Relaxed structures: F-43m AlSb(110) on F-43m CdS(110)

1 cell of AlSb(110) on 1 of CdS(110), with [1-10] along [1-10]; the film is strained by −4.9% and −4.9% in the plane and +3.7% along its normal. The learned potential PET-MAD placed the film on the substrate, for up to three pairs of terminations. DFT then relaxed up to 6 Å on each side of the interface, with the rest of the substrate held and the rest of the film rigid, and the same atoms of each slab alone.

The interface (11 Al, 11 Cd, 11 S and 11 Sb atoms), relaxed in r2SCAN+rVV10:
44
Lattice="4.1451 0 0 0 5.862 0 0 0 60.48" pbc="T T F"
S 2.08 1.59 7.335
Cd 0.007 0.443 7.984
Cd 2.078 2.965 9.432
S 0.005 4.418 9.601
S 2.076 1.511 11.573
Cd 0.003 0.048 11.667
Cd 2.072 2.931 13.677
S 0 4.396 13.677
Cd 0 0 15.75
S 2.072 1.466 15.75
Cd 2.072 2.931 17.822
S 0 4.396 17.822
Cd 0 0 19.895
S 2.072 1.466 19.895
Cd 2.072 2.931 21.967
S 0 4.396 21.967
Cd 4.138 0.031 24.01
S 2.065 1.483 24.048
Cd 2.06 2.972 26.116
S 4.133 4.41 26.052
S 2.053 1.419 28.158
Cd 4.126 5.756 28.215
Al 2.051 2.49 30.194
Sb 4.123 4.031 30.317
Sb 2.05 1.084 32.458
Al 4.122 5.381 32.564
Al 2.05 2.441 34.744
Sb 4.123 4.003 34.797
Sb 2.05 1.089 37.029
Al 4.124 5.394 37.03
Al 2.051 2.463 39.29
Sb 4.123 4.02 39.289
Sb 2.05 1.089 41.549
Al 4.124 5.394 41.55
Al 2.051 2.463 43.81
Sb 4.123 4.02 43.81
Sb 2.05 1.089 46.07
Al 4.124 5.394 46.071
Al 2.053 2.493 48.282
Sb 4.125 4.057 48.365
Sb 2.052 1.089 50.507
Al 4.126 5.364 50.716
Al 2.048 3.009 52.272
Sb 4.12 4.281 53.164

The strained slab of F-43m AlSb(110) alone (11 Al and 11 Sb atoms), relaxed in r2SCAN+rVV10:
22
Lattice="4.1451 0 0 0 5.862 0 0 0 38.4" pbc="T T F"
Sb 4.119 4.294 7.566
Al 2.046 2.998 8.437
Al 4.122 5.373 10.024
Sb 2.049 1.094 10.226
Sb 4.122 4.071 12.373
Al 2.05 2.5 12.461
Sb 2.05 1.097 14.679
Al 4.124 5.402 14.68
Al 2.051 2.471 16.94
Sb 4.123 4.028 16.939
Sb 2.05 1.097 19.2
Al 4.124 5.402 19.2
Al 2.051 2.471 21.461
Sb 4.123 4.028 21.46
Sb 2.05 1.097 23.72
Al 4.124 5.402 23.721
Al 2.053 2.501 25.932
Sb 4.125 4.065 26.016
Sb 2.052 1.097 28.157
Al 4.125 5.372 28.366
Al 2.047 3.017 29.923
Sb 4.12 4.289 30.814
